Relaxed structures: Fm-3m GeTe(110) on Cmc21 Y3GaO6(110)

3 cells of GeTe(110) on 2 of Y3GaO6(110), with [1-1-2] along [1-10]; the film is strained by +4.8% and −2.9% in the plane and −1.2% along its normal. The learned potential PET-MAD placed the film on the substrate, for up to three pairs of terminations. DFT then relaxed up to 6 Å on each side of the interface, with the rest of the substrate held and the rest of the film rigid, and the same atoms of each slab alone.

The interface (12 Ga, 33 Ge, 72 O, 33 Te and 36 Y atoms), relaxed in r2SCAN+rVV10:
186
Lattice="0 7.0733 0 -10.7917 0 0 0 0 57.6" pbc="T T F"
O -9.279 6.769 7.261
O -3.883 6.769 7.261
O -9.419 2.819 7.504
O -4.023 2.819 7.504
Y -8.536 4.748 7.542
Y -3.14 4.748 7.542
Ga -8.586 1.254 7.993
Ga -3.191 1.254 7.993
O -6.8 1.378 8.323
O -1.404 1.378 8.323
O -6.862 4.736 8.806
O -1.466 4.736 8.806
Y -5.616 6.663 8.918
Y -0.22 6.663 8.918
O -9.616 4.93 9.365
O -4.22 4.93 9.365
Y -5.439 3.001 9.451
Y -0.043 3.001 9.451
O -9.523 1.089 9.682
O -4.128 1.089 9.682
O -6.798 6.801 10.815
O -1.402 6.801 10.815
Y -8.102 4.803 10.979
Y -2.706 4.803 10.979
O -6.875 2.923 11.188
O -1.479 2.923 11.188
O -9.578 3.186 11.488
O -4.182 3.186 11.488
Y -8.356 1.34 11.589
Y -2.96 1.34 11.589
O -9.396 6.394 12.204
O -4 6.394 12.204
Ga -5.814 6.576 12.365
Ga -0.419 6.576 12.365
O -6.783 5.096 12.969
O -1.387 5.096 12.969
Y -5.646 3.146 13.093
Y -0.25 3.146 13.093
O -6.591 0.837 13.429
O -1.195 0.837 13.429
O -9.289 1.512 13.968
O -3.893 1.512 13.968
Y -8.344 6.276 14.304
Y -2.948 6.276 14.304
O -9.481 4.327 14.428
O -4.085 4.327 14.428
Ga -8.512 2.847 15.032
Ga -3.117 2.847 15.032
O -6.692 3.04 15.186
O -1.296 3.04 15.186
Y -5.646 1.023 15.756
Y -0.25 1.023 15.756
O -6.874 6.235 15.924
O -1.478 6.235 15.924
O -9.572 6.527 16.156
O -4.176 6.527 16.156
Y -5.396 4.613 16.44
Y 0 4.613 16.44
O -9.481 2.587 16.61
O -4.085 2.587 16.61
O -6.783 1.337 17.683
O -1.387 1.337 17.683
Y -8.094 6.385 17.853
Y -2.698 6.385 17.853
O -6.874 4.471 18.137
O -1.478 4.471 18.137
O -9.572 4.762 18.369
O -4.176 4.762 18.369
Y -8.344 2.901 18.537
Y -2.948 2.901 18.537
O -9.39 0.884 19.107
O -3.994 0.884 19.107
Ga -5.814 1.077 19.261
Ga -0.419 1.077 19.261
O -6.783 6.67 19.865
O -1.387 6.67 19.865
Y -5.646 4.721 19.989
Y -0.25 4.721 19.989
O -6.591 2.412 20.325
O -1.195 2.412 20.325
O -9.289 3.087 20.864
O -3.893 3.087 20.864
Y -8.344 0.778 21.2
Y -2.948 0.778 21.2
O -9.481 5.902 21.324
O -4.085 5.902 21.324
Ga -8.513 4.431 21.91
Ga -3.113 4.423 21.917
O -6.7 4.614 22.067
O -1.296 4.621 22.102
Y -5.654 2.599 22.647
Y -0.24 2.584 22.649
O -6.879 0.748 22.84
O -1.476 0.743 22.785
O -9.567 1.001 23.085
O -4.187 1.022 23.056
Y -5.414 6.173 23.34
Y -10.784 6.21 23.359
O -9.476 4.203 23.49
O -4.054 4.15 23.496
O -1.384 2.85 24.555
O -6.742 2.978 24.581
Y -2.744 0.962 24.718
Y -8.082 0.876 24.831
O -6.912 5.965 24.997
O -1.495 6.229 25.006
O -4.206 6.302 25.282
Y -8.345 4.365 25.39
Y -2.825 4.489 25.389
O -9.582 6.285 25.472
O -9.393 2.442 25.916
O -3.9 2.557 26.092
Ga -5.736 2.698 26.141
Ga -0.358 2.732 26.154
O -6.52 1.114 26.488
O -1.009 4.284 26.826
Y -5.695 6.286 26.826
O -1.383 1.304 26.855
Y -0.396 6.321 26.912
O -6.423 4.096 27.238
Ge -2.734 1.848 28.127
Te -3.217 6.228 28.725
Ge -5.767 3.428 29.081
Te -7.267 1.103 29.405
Ge -9.398 5.415 29.495
Te 0 3.109 29.609
Te -7.28 4.642 31.075
Ge -5.638 7.025 31.297
Ge -9.061 1.997 31.401
Te -10.722 6.829 31.395
Te -3.585 2.219 31.491
Ge -1.792 4.326 31.527
Te -7.017 0.987 33.537
Ge -2.099 0.959 33.508
Ge -5.351 3.233 33.534
Te -0.028 3.379 33.564
Ge -9.278 5.685 33.573
Te -3.522 5.719 33.591
Ge -8.96 2.203 35.614
Te -3.564 2.203 35.614
Te -7.162 4.561 35.614
Ge -1.766 4.561 35.614
Te -10.759 6.919 35.614
Ge -5.363 6.919 35.614
Te -7.162 1.024 37.692
Ge -1.766 1.024 37.692
Te -10.759 3.382 37.692
Ge -5.363 3.382 37.692
Ge -8.96 5.74 37.692
Te -3.564 5.74 37.692
Ge -8.96 2.203 39.769
Te -3.564 2.203 39.769
Te -7.162 4.561 39.769
Ge -1.766 4.561 39.769
Te -10.759 6.919 39.769
Ge -5.363 6.919 39.769
Te -7.162 1.024 41.847
Ge -1.766 1.024 41.847
Te -10.759 3.382 41.847
Ge -5.363 3.382 41.847
Ge -8.96 5.74 41.847
Te -3.564 5.74 41.847
Ge -8.96 2.203 43.924
Te -3.564 2.203 43.924
Te -7.162 4.561 43.924
Ge -1.766 4.561 43.924
Te -10.759 6.919 43.924
Ge -5.363 6.919 43.924
Ge -1.903 0.896 45.84
Ge -5.5 3.254 45.84
Ge -9.097 5.612 45.84
Te -7.118 1.047 45.935
Te -10.715 3.405 45.935
Te -3.52 5.763 45.935
Te -3.559 2.162 48.124
Te -7.157 4.52 48.124
Te -10.754 6.878 48.124
Ge -8.888 2.236 48.397
Ge -1.693 4.594 48.397
Ge -5.29 6.952 48.397
Ge -1.647 1.13 49.927
Ge -5.244 3.488 49.927
Ge -8.842 5.845 49.927
Te -7.207 0.949 50.258
Te -0.013 3.307 50.258
Te -3.61 5.664 50.258

The strained slab of Fm-3m GeTe(110) alone (33 Ge and 33 Te atoms), relaxed in r2SCAN+rVV10:
66
Lattice="0 7.0733 0 -10.7917 0 0 0 0 34.56" pbc="T T F"
Te -7.082 1.064 6.853
Te -10.679 3.423 6.853
Te -3.485 5.78 6.853
Ge -1.922 0.873 7.084
Ge -5.518 3.23 7.085
Ge -9.116 5.589 7.085
Ge -9.029 2.157 8.706
Ge -1.834 4.516 8.707
Ge -5.431 6.873 8.707
Te -3.526 2.244 8.903
Te -7.123 4.602 8.903
Te -10.721 6.96 8.903
Te -7.106 1.031 11.071
Te -10.703 3.388 11.071
Te -3.509 5.746 11.071
Ge -2.002 0.913 11.157
Ge -5.599 3.271 11.156
Ge -9.197 5.629 11.156
Ge -8.974 2.217 13.107
Te -3.579 2.217 13.107
Te -7.176 4.575 13.107
Ge -1.78 4.575 13.107
Te -10.773 6.932 13.107
Ge -5.377 6.932 13.107
Te -7.176 1.038 15.184
Ge -1.78 1.038 15.184
Te -10.773 3.396 15.184
Ge -5.377 3.396 15.184
Ge -8.974 5.753 15.184
Te -3.579 5.753 15.184
Ge -8.974 2.217 17.261
Te -3.579 2.217 17.261
Te -7.176 4.575 17.261
Ge -1.78 4.575 17.261
Te -10.773 6.932 17.261
Ge -5.377 6.932 17.261
Te -7.176 1.038 19.339
Ge -1.78 1.038 19.339
Te -10.773 3.396 19.339
Ge -5.377 3.396 19.339
Ge -8.974 5.753 19.339
Te -3.579 5.753 19.339
Ge -8.974 2.217 21.416
Te -3.579 2.217 21.416
Te -7.176 4.575 21.416
Ge -1.78 4.575 21.416
Te -10.773 6.932 21.416
Ge -5.377 6.932 21.416
Ge -1.917 0.91 23.332
Ge -5.514 3.268 23.332
Ge -9.112 5.625 23.332
Te -7.132 1.061 23.427
Te -10.729 3.419 23.427
Te -3.535 5.777 23.427
Te -3.574 2.176 25.616
Te -7.171 4.534 25.616
Te -10.768 6.891 25.616
Ge -8.902 2.25 25.889
Ge -1.707 4.608 25.889
Ge -5.304 6.966 25.889
Ge -1.661 1.143 27.419
Ge -5.259 3.501 27.419
Ge -8.856 5.859 27.419
Te -7.221 0.962 27.75
Te -0.027 3.32 27.75
Te -3.624 5.678 27.75
